Relaxed structures from a DFT study of an adlayer of atomic W on Si-terminated tetragonal WSi2(112)

They can include metastable forms and reference structures, such as a clean host or a free molecule. Learned potentials proposed many of the starting structures, and made any amorphous part.

A slab (60 Si and 25 W atoms), relaxed in rev-vdW-DF2 with the first 48 atoms held:
85
Lattice="12.8777 0 0 -3.2607 9.6582 0 0 0 25" pbc="T T F"
Si 3.079 3.092 6
Si 9.518 3.092 6
Si -0.154 6.311 6
Si 6.285 6.311 6
Si 3.051 9.531 6
Si 9.49 9.531 6
Si 5.51 2.3 6.67
Si 11.949 2.3 6.67
Si 2.276 5.519 6.67
Si 8.715 5.519 6.67
Si -0.957 8.739 6.67
Si 5.482 8.739 6.67
W 1.479 1.485 7.322
W 7.918 1.485 7.322
W 4.685 4.705 7.322
W 11.124 4.705 7.322
W 1.451 7.924 7.322
W 7.89 7.924 7.322
Si 3.887 0.671 7.973
Si 10.326 0.671 7.973
Si 0.654 3.89 7.973
Si 7.093 3.89 7.973
Si 3.86 7.109 7.973
Si 10.299 7.109 7.973
Si 3.085 3.098 8.643
Si 9.524 3.098 8.643
Si -0.148 6.317 8.643
Si 6.29 6.317 8.643
Si 3.057 9.537 8.643
Si 9.496 9.537 8.643
W 5.493 2.283 9.294
W 11.932 2.283 9.294
W 2.26 5.503 9.294
W 8.699 5.503 9.294
W -0.973 8.722 9.294
W 5.465 8.722 9.294
Si 1.462 1.468 9.946
Si 7.901 1.468 9.946
Si 4.668 4.688 9.946
Si 11.107 4.688 9.946
Si 1.435 7.907 9.946
Si 7.874 7.907 9.946
Si 3.893 0.676 10.616
Si 10.332 0.676 10.616
Si 0.66 3.896 10.616
Si 7.099 3.896 10.616
Si 3.866 7.115 10.616
Si 10.304 7.115 10.616
W 6.285 6.312 11.246
W 3.074 3.089 11.271
W 9.512 3.105 11.274
W -0.148 6.302 11.264
W 3.056 9.532 11.286
W 9.483 9.525 11.315
Si 5.506 2.297 11.882
Si 11.927 2.299 11.886
Si 2.27 5.52 11.879
Si 8.717 5.506 11.909
Si -0.965 8.721 11.886
Si 5.471 8.737 11.908
Si 7.872 7.904 12.553
Si 1.468 1.475 12.728
Si 7.905 1.45 12.782
Si 4.655 4.667 12.758
Si 11.092 4.686 12.787
Si 1.423 7.894 12.794
W 3.904 0.705 13.177
W 10.342 0.7 13.193
W 0.684 3.921 13.177
W 7.114 3.915 13.181
W 3.884 7.134 13.184
W 10.336 7.124 13.191
Si 3.074 3.055 13.888
Si 9.517 3.077 13.887
Si -0.162 6.29 13.881
Si 6.263 6.283 13.857
Si 3.037 9.509 13.896
Si 9.462 9.489 14.023
Si 5.642 2.288 14.395
Si 12.047 2.321 14.375
Si 2.443 5.47 14.389
Si -0.863 8.756 14.38
Si 8.674 5.601 14.488
Si 5.581 8.688 14.486
W 7.846 7.868 14.997

A slab (60 Si and 25 W atoms), relaxed in rev-vdW-DF2 with the first 48 atoms held:
85
Lattice="12.8777 0 0 -3.2607 9.6582 0 0 0 25" pbc="T T F"
Si 3.079 3.092 6
Si 9.518 3.092 6
Si -0.154 6.311 6
Si 6.285 6.311 6
Si 3.051 9.531 6
Si 9.49 9.531 6
Si 5.51 2.3 6.67
Si 11.949 2.3 6.67
Si 2.276 5.519 6.67
Si 8.715 5.519 6.67
Si -0.957 8.739 6.67
Si 5.482 8.739 6.67
W 1.479 1.485 7.322
W 7.918 1.485 7.322
W 4.685 4.705 7.322
W 11.124 4.705 7.322
W 1.451 7.924 7.322
W 7.89 7.924 7.322
Si 3.887 0.671 7.973
Si 10.326 0.671 7.973
Si 0.654 3.89 7.973
Si 7.093 3.89 7.973
Si 3.86 7.109 7.973
Si 10.299 7.109 7.973
Si 3.085 3.098 8.643
Si 9.524 3.098 8.643
Si -0.148 6.317 8.643
Si 6.29 6.317 8.643
Si 3.057 9.537 8.643
Si 9.496 9.537 8.643
W 5.493 2.283 9.294
W 11.932 2.283 9.294
W 2.26 5.503 9.294
W 8.699 5.503 9.294
W -0.973 8.722 9.294
W 5.465 8.722 9.294
Si 1.462 1.468 9.946
Si 7.901 1.468 9.946
Si 4.668 4.688 9.946
Si 11.107 4.688 9.946
Si 1.435 7.907 9.946
Si 7.874 7.907 9.946
Si 3.893 0.676 10.616
Si 10.332 0.676 10.616
Si 0.66 3.896 10.616
Si 7.099 3.896 10.616
Si 3.866 7.115 10.616
Si 10.304 7.115 10.616
W 3.081 3.09 11.279
W 9.519 3.08 11.316
W -0.162 6.313 11.282
W 6.288 6.306 11.272
W 3.039 9.526 11.266
W 9.487 9.536 11.31
Si 5.5 2.3 11.884
Si 11.974 2.306 11.908
Si 2.288 5.541 11.876
Si 8.722 5.508 11.893
Si -0.974 8.75 11.898
Si 5.454 8.717 11.923
Si 7.889 1.458 12.704
Si 7.874 7.885 12.7
Si 1.438 1.449 12.828
Si 4.695 4.681 12.764
Si 11.1 4.655 12.807
Si 1.447 7.905 12.772
W 10.331 0.675 13.081
W 3.916 0.709 13.188
W 7.14 3.926 13.208
W 0.716 3.951 13.181
W 10.322 7.142 13.201
W 3.899 7.155 13.206
Si 3.103 3.049 13.884
Si -0.143 6.273 13.886
Si 6.297 6.312 13.879
Si 3.098 9.49 13.888
Si 9.571 3.009 14.047
Si 9.434 9.512 14.057
Si 5.733 2.196 14.391
Si 2.545 5.422 14.359
Si 8.895 5.457 14.399
Si -0.71 8.624 14.403
Si 5.835 8.639 14.65
Si -0.529 2.616 14.783
W 10.74 0.97 15.402

A slab (60 Si and 30 W atoms), relaxed in rev-vdW-DF2 with the first 48 atoms held:
90
Lattice="12.8777 0 0 -3.2607 9.6582 0 0 0 25" pbc="T T F"
Si 3.079 3.092 6
Si 9.518 3.092 6
Si -0.154 6.311 6
Si 6.285 6.311 6
Si 3.051 9.531 6
Si 9.49 9.531 6
Si 5.51 2.3 6.67
Si 11.949 2.3 6.67
Si 2.276 5.519 6.67
Si 8.715 5.519 6.67
Si -0.957 8.739 6.67
Si 5.482 8.739 6.67
W 1.479 1.485 7.322
W 7.918 1.485 7.322
W 4.685 4.705 7.322
W 11.124 4.705 7.322
W 1.451 7.924 7.322
W 7.89 7.924 7.322
Si 3.887 0.671 7.973
Si 10.326 0.671 7.973
Si 0.654 3.89 7.973
Si 7.093 3.89 7.973
Si 3.86 7.109 7.973
Si 10.299 7.109 7.973
Si 3.085 3.098 8.643
Si 9.524 3.098 8.643
Si -0.148 6.317 8.643
Si 6.29 6.317 8.643
Si 3.057 9.537 8.643
Si 9.496 9.537 8.643
W 5.493 2.283 9.294
W 11.932 2.283 9.294
W 2.26 5.503 9.294
W 8.699 5.503 9.294
W -0.973 8.722 9.294
W 5.465 8.722 9.294
Si 1.462 1.468 9.946
Si 7.901 1.468 9.946
Si 4.668 4.688 9.946
Si 11.107 4.688 9.946
Si 1.435 7.907 9.946
Si 7.874 7.907 9.946
Si 3.893 0.676 10.616
Si 10.332 0.676 10.616
Si 0.66 3.896 10.616
Si 7.099 3.896 10.616
Si 3.866 7.115 10.616
Si 10.304 7.115 10.616
W 3.077 3.092 11.283
W 9.516 3.092 11.283
W -0.156 6.311 11.283
W 6.283 6.311 11.283
W 3.05 9.531 11.283
W 9.489 9.531 11.283
Si 5.486 2.278 11.968
Si 11.925 2.278 11.968
Si 2.253 5.498 11.968
Si 8.691 5.498 11.968
Si -0.981 8.717 11.968
Si 5.458 8.717 11.969
Si 1.475 1.485 12.559
Si 7.914 1.484 12.559
Si 4.681 4.704 12.56
Si 11.12 4.704 12.559
Si 1.448 7.923 12.56
Si 7.887 7.923 12.559
W 3.889 0.675 13.213
W 10.328 0.675 13.214
W 0.656 3.895 13.213
W 7.095 3.894 13.213
W 3.862 7.114 13.213
W 10.301 7.114 13.213
Si 3.085 3.1 13.972
Si 9.525 3.1 13.973
Si -0.148 6.319 13.972
Si 6.291 6.319 13.974
Si 3.058 9.538 13.974
Si 9.498 9.539 13.973
Si 5.568 2.357 14.627
Si 12.007 2.358 14.627
Si 2.335 5.577 14.627
Si 8.774 5.577 14.627
Si -0.899 8.797 14.627
Si 5.54 8.796 14.626
W 1.495 1.5 15.006
W 7.935 1.499 15.005
W 4.701 4.718 15.006
W 11.14 4.719 15.006
W 1.467 7.938 15.006
W 7.907 7.939 15.005

A slab (60 Si and 30 W atoms), relaxed in rev-vdW-DF2 with the first 48 atoms held:
90
Lattice="12.8777 0 0 -3.2607 9.6582 0 0 0 25" pbc="T T F"
Si 3.079 3.092 6
Si 9.518 3.092 6
Si -0.154 6.311 6
Si 6.285 6.311 6
Si 3.051 9.531 6
Si 9.49 9.531 6
Si 5.51 2.3 6.67
Si 11.949 2.3 6.67
Si 2.276 5.519 6.67
Si 8.715 5.519 6.67
Si -0.957 8.739 6.67
Si 5.482 8.739 6.67
W 1.479 1.485 7.322
W 7.918 1.485 7.322
W 4.685 4.705 7.322
W 11.124 4.705 7.322
W 1.451 7.924 7.322
W 7.89 7.924 7.322
Si 3.887 0.671 7.973
Si 10.326 0.671 7.973
Si 0.654 3.89 7.973
Si 7.093 3.89 7.973
Si 3.86 7.109 7.973
Si 10.299 7.109 7.973
Si 3.085 3.098 8.643
Si 9.524 3.098 8.643
Si -0.148 6.317 8.643
Si 6.29 6.317 8.643
Si 3.057 9.537 8.643
Si 9.496 9.537 8.643
W 5.493 2.283 9.294
W 11.932 2.283 9.294
W 2.26 5.503 9.294
W 8.699 5.503 9.294
W -0.973 8.722 9.294
W 5.465 8.722 9.294
Si 1.462 1.468 9.946
Si 7.901 1.468 9.946
Si 4.668 4.688 9.946
Si 11.107 4.688 9.946
Si 1.435 7.907 9.946
Si 7.874 7.907 9.946
Si 3.893 0.676 10.616
Si 10.332 0.676 10.616
Si 0.66 3.896 10.616
Si 7.099 3.896 10.616
Si 3.866 7.115 10.616
Si 10.304 7.115 10.616
W 3.078 3.083 11.32
W 9.517 3.082 11.292
W -0.17 6.314 11.33
W 6.278 6.316 11.261
W 3.056 9.53 11.267
W 9.491 9.528 11.284
Si 5.496 2.285 11.938
Si 2.255 5.507 11.9
Si 8.676 5.502 11.947
Si -0.957 8.717 11.949
Si 5.471 8.722 11.932
Si 11.92 2.286 11.97
Si 1.465 1.495 12.568
Si 7.912 1.464 12.563
Si 11.118 4.693 12.59
Si 7.879 7.913 12.551
Si 4.686 4.696 12.754
Si 1.448 7.919 12.765
W 3.918 0.676 13.228
W 10.323 0.671 13.222
W 0.659 3.9 13.249
W 7.09 3.928 13.215
W 3.887 7.143 13.193
W 10.301 7.103 13.182
Si 6.289 6.316 13.917
Si 3.046 9.509 13.937
Si 9.546 9.553 13.943
Si 3.089 3.074 13.998
Si 9.463 3.187 13.973
Si -0.112 6.283 14.024
Si 2.465 5.498 14.387
Si 5.637 2.258 14.521
Si 8.643 5.512 14.748
Si 5.432 8.68 14.704
Si -0.764 8.847 14.716
Si -0.792 2.404 14.817
W 1.514 1.447 15.01
W 8.021 1.474 15.031
W 7.953 8.009 15.039
W 11.061 4.786 15.07
W 10.415 7.227 15.676
W 10.355 0.708 15.762

A slab (60 Si and 30 W atoms), relaxed in rev-vdW-DF2 with the first 48 atoms held:
90
Lattice="12.8777 0 0 -3.2607 9.6582 0 0 0 25" pbc="T T F"
Si 3.079 3.092 6
Si 9.518 3.092 6
Si -0.154 6.311 6
Si 6.285 6.311 6
Si 3.051 9.531 6
Si 9.49 9.531 6
Si 5.51 2.3 6.67
Si 11.949 2.3 6.67
Si 2.276 5.519 6.67
Si 8.715 5.519 6.67
Si -0.957 8.739 6.67
Si 5.482 8.739 6.67
W 1.479 1.485 7.322
W 7.918 1.485 7.322
W 4.685 4.705 7.322
W 11.124 4.705 7.322
W 1.451 7.924 7.322
W 7.89 7.924 7.322
Si 3.887 0.671 7.973
Si 10.326 0.671 7.973
Si 0.654 3.89 7.973
Si 7.093 3.89 7.973
Si 3.86 7.109 7.973
Si 10.299 7.109 7.973
Si 3.085 3.098 8.643
Si 9.524 3.098 8.643
Si -0.148 6.317 8.643
Si 6.29 6.317 8.643
Si 3.057 9.537 8.643
Si 9.496 9.537 8.643
W 5.493 2.283 9.294
W 11.932 2.283 9.294
W 2.26 5.503 9.294
W 8.699 5.503 9.294
W -0.973 8.722 9.294
W 5.465 8.722 9.294
Si 1.462 1.468 9.946
Si 7.901 1.468 9.946
Si 4.668 4.688 9.946
Si 11.107 4.688 9.946
Si 1.435 7.907 9.946
Si 7.874 7.907 9.946
Si 3.893 0.676 10.616
Si 10.332 0.676 10.616
Si 0.66 3.896 10.616
Si 7.099 3.896 10.616
Si 3.866 7.115 10.616
Si 10.304 7.115 10.616
W 3.071 3.095 11.29
W 9.512 3.1 11.291
W -0.146 6.301 11.346
W 6.279 6.312 11.283
W 3.054 9.53 11.254
W 9.489 9.527 11.284
Si 5.501 2.271 11.946
Si 11.915 2.276 11.947
Si -0.967 8.722 11.945
Si 2.268 5.515 11.962
Si 8.685 5.502 11.978
Si 5.457 8.72 11.957
Si 1.462 1.488 12.561
Si 7.91 1.47 12.565
Si 4.699 4.688 12.566
Si 11.104 4.706 12.576
Si 7.884 7.928 12.576
Si 1.454 7.924 12.757
W 3.908 0.677 13.204
W 10.329 0.684 13.195
W 0.647 3.894 13.171
W 7.101 3.875 13.202
W 3.866 7.12 13.217
W 10.309 7.134 13.217
Si 3.048 9.508 13.925
Si 3.159 3.094 13.991
Si 9.49 3.079 13.984
Si -0.175 6.347 14.02
Si 6.308 6.324 13.979
Si 9.475 9.542 13.98
Si -0.967 8.871 14.507
Si 5.562 2.307 14.614
Si 5.532 8.785 14.611
Si 11.914 2.283 14.67
Si 8.761 5.623 14.655
Si 2.501 5.687 14.78
W 7.906 1.479 15.018
W 1.467 1.599 15.027
W 4.781 4.684 15.012
W 11.158 4.678 15.044
W 7.889 7.951 15.031
W 0.775 4.066 15.648

A slab (60 Si and 30 W atoms), relaxed in rev-vdW-DF2 with the first 48 atoms held:
90
Lattice="12.8777 0 0 -3.2607 9.6582 0 0 0 25" pbc="T T F"
Si 3.079 3.092 6
Si 9.518 3.092 6
Si -0.154 6.311 6
Si 6.285 6.311 6
Si 3.051 9.531 6
Si 9.49 9.531 6
Si 5.51 2.3 6.67
Si 11.949 2.3 6.67
Si 2.276 5.519 6.67
Si 8.715 5.519 6.67
Si -0.957 8.739 6.67
Si 5.482 8.739 6.67
W 1.479 1.485 7.322
W 7.918 1.485 7.322
W 4.685 4.705 7.322
W 11.124 4.705 7.322
W 1.451 7.924 7.322
W 7.89 7.924 7.322
Si 3.887 0.671 7.973
Si 10.326 0.671 7.973
Si 0.654 3.89 7.973
Si 7.093 3.89 7.973
Si 3.86 7.109 7.973
Si 10.299 7.109 7.973
Si 3.085 3.098 8.643
Si 9.524 3.098 8.643
Si -0.148 6.317 8.643
Si 6.29 6.317 8.643
Si 3.057 9.537 8.643
Si 9.496 9.537 8.643
W 5.493 2.283 9.294
W 11.932 2.283 9.294
W 2.26 5.503 9.294
W 8.699 5.503 9.294
W -0.973 8.722 9.294
W 5.465 8.722 9.294
Si 1.462 1.468 9.946
Si 7.901 1.468 9.946
Si 4.668 4.688 9.946
Si 11.107 4.688 9.946
Si 1.435 7.907 9.946
Si 7.874 7.907 9.946
Si 3.893 0.676 10.616
Si 10.332 0.676 10.616
Si 0.66 3.896 10.616
Si 7.099 3.896 10.616
Si 3.866 7.115 10.616
Si 10.304 7.115 10.616
W 3.075 3.096 11.335
W 9.518 3.082 11.288
W -0.153 6.301 11.276
W 6.288 6.314 11.265
W 3.05 9.527 11.284
W 9.479 9.546 11.284
Si 5.489 2.289 11.945
Si 2.26 5.494 11.943
Si -0.975 8.714 11.949
Si 5.463 8.711 11.939
Si 11.92 2.285 11.967
Si 8.688 5.512 11.952
Si 1.468 1.484 12.573
Si 7.916 1.474 12.553
Si 11.129 4.693 12.577
Si 1.422 7.932 12.566
Si 7.887 7.908 12.564
Si 4.681 4.705 12.769
W 3.892 0.684 13.212
W 10.328 0.666 13.219
W 7.102 3.918 13.202
W 3.876 7.12 13.209
W 10.309 7.11 13.173
W 0.658 3.889 13.255
Si 6.272 6.309 13.934
Si 3.085 3.061 13.979
Si 9.483 3.203 13.987
Si -0.174 6.326 13.967
Si 3.041 9.525 13.988
Si 9.551 9.482 13.959
Si 5.623 2.326 14.504
Si 2.252 5.646 14.495
Si 8.769 5.594 14.624
Si -0.909 8.761 14.615
Si 5.414 8.682 14.67
Si -0.812 2.426 14.831
W 1.515 1.426 15.016
W 8.008 1.472 15.015
W 11.11 4.77 15.036
W 1.439 7.941 15.014
W 7.848 8.021 15.038
W 10.343 0.714 15.759

A slab (60 Si and 32 W atoms), relaxed in rev-vdW-DF2 with the first 48 atoms held:
92
Lattice="12.8777 0 0 -3.2607 9.6582 0 0 0 25" pbc="T T F"
Si 3.079 3.092 6
Si 9.518 3.092 6
Si -0.154 6.311 6
Si 6.285 6.311 6
Si 3.051 9.531 6
Si 9.49 9.531 6
Si 5.51 2.3 6.67
Si 11.949 2.3 6.67
Si 2.276 5.519 6.67
Si 8.715 5.519 6.67
Si -0.957 8.739 6.67
Si 5.482 8.739 6.67
W 1.479 1.485 7.322
W 7.918 1.485 7.322
W 4.685 4.705 7.322
W 11.124 4.705 7.322
W 1.451 7.924 7.322
W 7.89 7.924 7.322
Si 3.887 0.671 7.973
Si 10.326 0.671 7.973
Si 0.654 3.89 7.973
Si 7.093 3.89 7.973
Si 3.86 7.109 7.973
Si 10.299 7.109 7.973
Si 3.085 3.098 8.643
Si 9.524 3.098 8.643
Si -0.148 6.317 8.643
Si 6.29 6.317 8.643
Si 3.057 9.537 8.643
Si 9.496 9.537 8.643
W 5.493 2.283 9.294
W 11.932 2.283 9.294
W 2.26 5.503 9.294
W 8.699 5.503 9.294
W -0.973 8.722 9.294
W 5.465 8.722 9.294
Si 1.462 1.468 9.946
Si 7.901 1.468 9.946
Si 4.668 4.688 9.946
Si 11.107 4.688 9.946
Si 1.435 7.907 9.946
Si 7.874 7.907 9.946
Si 3.893 0.676 10.616
Si 10.332 0.676 10.616
Si 0.66 3.896 10.616
Si 7.099 3.896 10.616
Si 3.866 7.115 10.616
Si 10.304 7.115 10.616
W 3.082 3.085 11.278
W 9.525 3.084 11.3
W -0.163 6.311 11.287
W 6.276 6.313 11.287
W 3.043 9.534 11.291
W 9.488 9.526 11.296
Si 5.481 2.273 11.991
Si 11.928 2.292 11.971
Si 2.264 5.489 11.963
Si 8.687 5.506 11.963
Si -0.967 8.705 11.963
Si 5.449 8.716 11.971
Si 1.491 1.48 12.569
Si 7.907 1.491 12.577
Si 4.681 4.707 12.579
Si 11.135 4.7 12.592
Si 1.451 7.919 12.575
Si 7.881 7.929 12.561
W 3.879 0.65 13.234
W 10.32 0.682 13.198
W 0.679 3.873 13.209
W 7.102 3.915 13.207
W 3.865 7.121 13.216
W 10.302 7.113 13.231
Si 3.118 3.107 13.984
Si 9.485 3.184 14.008
Si -0.04 6.249 13.995
Si 6.283 6.338 13.979
Si 3.049 9.566 13.986
Si 9.546 9.586 13.982
Si 5.567 2.388 14.684
Si 2.356 5.52 14.654
Si 8.633 5.508 14.741
Si 5.447 8.72 14.732
Si -0.713 2.481 14.822
Si -0.778 8.792 14.801
W 1.583 1.474 15.026
W 4.709 4.719 15.036
W 1.562 7.877 15.029
W 7.941 8.005 15.049
W 7.982 1.485 15.056
W 11.074 4.841 15.077
W 10.423 0.819 15.687
W 10.327 7.192 15.762

A slab (60 Si and 32 W atoms), relaxed in rev-vdW-DF2 with the first 48 atoms held:
92
Lattice="12.8777 0 0 -3.2607 9.6582 0 0 0 25" pbc="T T F"
Si 3.079 3.092 6
Si 9.518 3.092 6
Si -0.154 6.311 6
Si 6.285 6.311 6
Si 3.051 9.531 6
Si 9.49 9.531 6
Si 5.51 2.3 6.67
Si 11.949 2.3 6.67
Si 2.276 5.519 6.67
Si 8.715 5.519 6.67
Si -0.957 8.739 6.67
Si 5.482 8.739 6.67
W 1.479 1.485 7.322
W 7.918 1.485 7.322
W 4.685 4.705 7.322
W 11.124 4.705 7.322
W 1.451 7.924 7.322
W 7.89 7.924 7.322
Si 3.887 0.671 7.973
Si 10.326 0.671 7.973
Si 0.654 3.89 7.973
Si 7.093 3.89 7.973
Si 3.86 7.109 7.973
Si 10.299 7.109 7.973
Si 3.085 3.098 8.643
Si 9.524 3.098 8.643
Si -0.148 6.317 8.643
Si 6.29 6.317 8.643
Si 3.057 9.537 8.643
Si 9.496 9.537 8.643
W 5.493 2.283 9.294
W 11.932 2.283 9.294
W 2.26 5.503 9.294
W 8.699 5.503 9.294
W -0.973 8.722 9.294
W 5.465 8.722 9.294
Si 1.462 1.468 9.946
Si 7.901 1.468 9.946
Si 4.668 4.688 9.946
Si 11.107 4.688 9.946
Si 1.435 7.907 9.946
Si 7.874 7.907 9.946
Si 3.893 0.676 10.616
Si 10.332 0.676 10.616
Si 0.66 3.896 10.616
Si 7.099 3.896 10.616
Si 3.866 7.115 10.616
Si 10.304 7.115 10.616
W 3.073 3.082 11.299
W -0.176 6.321 11.28
W 6.283 6.291 11.291
W 3.048 9.524 11.295
W 9.491 9.52 11.286
W 9.508 3.1 11.367
Si 2.25 5.496 11.94
Si 5.491 2.271 11.972
Si 11.949 2.285 11.98
Si 8.713 5.503 11.99
Si -0.974 8.729 11.996
Si 5.454 8.727 11.95
Si 1.49 1.494 12.61
Si 7.924 1.463 12.632
Si 4.686 4.673 12.601
Si 1.43 7.94 12.599
Si 7.856 7.935 12.586
Si 11.133 4.724 12.761
W 10.354 0.677 13.123
W 3.852 7.109 13.088
W 3.923 0.692 13.225
W 7.107 3.88 13.207
W 0.712 3.971 13.207
W 10.272 7.136 13.259
Si 6.256 6.418 13.936
Si -0.153 6.374 13.971
Si 3.107 9.522 14.018
Si 9.587 9.493 13.999
Si 3.103 3.11 14.071
Si 9.714 3.025 14.173
Si 2.394 5.637 14.684
Si 5.51 2.273 14.761
Si 8.894 5.739 14.85
Si -0.858 8.924 14.778
W 1.329 1.585 15.064
Si -0.627 3.185 15.073
W 4.814 4.772 15.096
W 1.529 7.949 15.09
W 7.75 8.043 15.102
W 8.006 1.441 15.156
W 11.103 1.028 15.439
W 4.421 7.575 15.438
W 7.349 3.929 15.658
Si 5.959 9.292 16.427

A slab (60 Si and 32 W atoms), relaxed in rev-vdW-DF2 with the first 48 atoms held:
92
Lattice="12.8777 0 0 -3.2607 9.6582 0 0 0 25" pbc="T T F"
Si 3.079 3.092 6
Si 9.518 3.092 6
Si -0.154 6.311 6
Si 6.285 6.311 6
Si 3.051 9.531 6
Si 9.49 9.531 6
Si 5.51 2.3 6.67
Si 11.949 2.3 6.67
Si 2.276 5.519 6.67
Si 8.715 5.519 6.67
Si -0.957 8.739 6.67
Si 5.482 8.739 6.67
W 1.479 1.485 7.322
W 7.918 1.485 7.322
W 4.685 4.705 7.322
W 11.124 4.705 7.322
W 1.451 7.924 7.322
W 7.89 7.924 7.322
Si 3.887 0.671 7.973
Si 10.326 0.671 7.973
Si 0.654 3.89 7.973
Si 7.093 3.89 7.973
Si 3.86 7.109 7.973
Si 10.299 7.109 7.973
Si 3.085 3.098 8.643
Si 9.524 3.098 8.643
Si -0.148 6.317 8.643
Si 6.29 6.317 8.643
Si 3.057 9.537 8.643
Si 9.496 9.537 8.643
W 5.493 2.283 9.294
W 11.932 2.283 9.294
W 2.26 5.503 9.294
W 8.699 5.503 9.294
W -0.973 8.722 9.294
W 5.465 8.722 9.294
Si 1.462 1.468 9.946
Si 7.901 1.468 9.946
Si 4.668 4.688 9.946
Si 11.107 4.688 9.946
Si 1.435 7.907 9.946
Si 7.874 7.907 9.946
Si 3.893 0.676 10.616
Si 10.332 0.676 10.616
Si 0.66 3.896 10.616
Si 7.099 3.896 10.616
Si 3.866 7.115 10.616
Si 10.304 7.115 10.616
W 3.07 3.099 11.296
W 9.508 3.099 11.296
W -0.15 6.302 11.291
W 6.289 6.302 11.291
W 3.046 9.528 11.29
W 9.485 9.528 11.29
Si 5.491 2.275 11.957
Si 11.93 2.275 11.957
Si 2.259 5.501 11.976
Si 8.698 5.501 11.976
Si -0.989 8.723 11.973
Si 5.45 8.723 11.973
Si 1.48 1.479 12.57
Si 7.918 1.479 12.57
Si 4.688 4.717 12.587
Si 11.127 4.717 12.587
Si 1.451 7.921 12.59
Si 7.89 7.921 12.59
W 3.897 0.687 13.207
W 10.335 0.687 13.207
W 0.663 3.885 13.203
W 7.102 3.885 13.203
W 3.853 7.121 13.208
W 10.292 7.121 13.208
Si 3.164 3.078 13.981
Si 9.603 3.078 13.982
Si -0.19 6.419 14.003
Si 6.249 6.419 14.004
Si 3.068 9.534 13.995
Si 9.506 9.534 13.995
Si -0.933 8.802 14.649
Si 5.506 8.802 14.649
Si 5.501 2.241 14.713
Si 11.94 2.241 14.713
Si 2.45 5.748 14.849
Si 8.89 5.748 14.849
W 1.49 1.556 15.047
W 7.929 1.556 15.047
W 1.409 8.025 15.05
W 4.826 4.666 15.07
W 11.265 4.666 15.07
W 7.848 8.025 15.05
W 0.806 3.973 15.71
W 7.245 3.974 15.71

A slab (60 Si and 32 W atoms), relaxed in rev-vdW-DF2 with the first 48 atoms held:
92
Lattice="12.8777 0 0 -3.2607 9.6582 0 0 0 25" pbc="T T F"
Si 3.079 3.092 6
Si 9.518 3.092 6
Si -0.154 6.311 6
Si 6.285 6.311 6
Si 3.051 9.531 6
Si 9.49 9.531 6
Si 5.51 2.3 6.67
Si 11.949 2.3 6.67
Si 2.276 5.519 6.67
Si 8.715 5.519 6.67
Si -0.957 8.739 6.67
Si 5.482 8.739 6.67
W 1.479 1.485 7.322
W 7.918 1.485 7.322
W 4.685 4.705 7.322
W 11.124 4.705 7.322
W 1.451 7.924 7.322
W 7.89 7.924 7.322
Si 3.887 0.671 7.973
Si 10.326 0.671 7.973
Si 0.654 3.89 7.973
Si 7.093 3.89 7.973
Si 3.86 7.109 7.973
Si 10.299 7.109 7.973
Si 3.085 3.098 8.643
Si 9.524 3.098 8.643
Si -0.148 6.317 8.643
Si 6.29 6.317 8.643
Si 3.057 9.537 8.643
Si 9.496 9.537 8.643
W 5.493 2.283 9.294
W 11.932 2.283 9.294
W 2.26 5.503 9.294
W 8.699 5.503 9.294
W -0.973 8.722 9.294
W 5.465 8.722 9.294
Si 1.462 1.468 9.946
Si 7.901 1.468 9.946
Si 4.668 4.688 9.946
Si 11.107 4.688 9.946
Si 1.435 7.907 9.946
Si 7.874 7.907 9.946
Si 3.893 0.676 10.616
Si 10.332 0.676 10.616
Si 0.66 3.896 10.616
Si 7.099 3.896 10.616
Si 3.866 7.115 10.616
Si 10.304 7.115 10.616
W 3.085 3.089 11.254
W 9.507 3.094 11.292
W -0.161 6.306 11.282
W 6.284 6.302 11.29
W 3.038 9.521 11.289
W 9.489 9.528 11.34
Si 5.493 2.278 11.96
Si 11.935 2.275 11.965
Si 2.268 5.498 11.956
Si 8.693 5.511 11.973
Si -0.974 8.722 11.964
Si 5.425 8.705 12.011
Si 4.69 4.684 12.544
Si 7.92 1.471 12.585
Si 11.113 4.713 12.581
Si 1.448 7.91 12.559
Si 7.871 7.933 12.601
Si 1.501 1.484 12.729
W 3.916 0.697 13.228
W 10.346 0.682 13.168
W 0.689 3.904 13.19
W 7.097 3.9 13.222
W 3.828 7.094 13.276
W 10.294 7.13 13.257
Si 3.084 3.078 13.907
Si 9.607 3.112 13.974
Si -0.166 6.308 13.988
Si 6.249 6.436 13.977
Si 3.09 9.591 13.991
Si 9.554 9.545 14.07
Si -0.83 8.733 14.55
Si -0.605 2.438 14.714
Si 5.471 2.264 14.773
Si 2.149 5.361 14.752
Si 8.88 5.657 14.819
W 11.185 4.677 15.038
W 4.702 4.755 15.024
W 1.534 7.891 15.023
W 7.99 1.584 15.086
W 7.839 8.029 15.084
Si 5.438 8.774 15.508
W 10.541 0.885 15.616
W 7.147 3.987 15.723
W 3.733 6.968 15.876
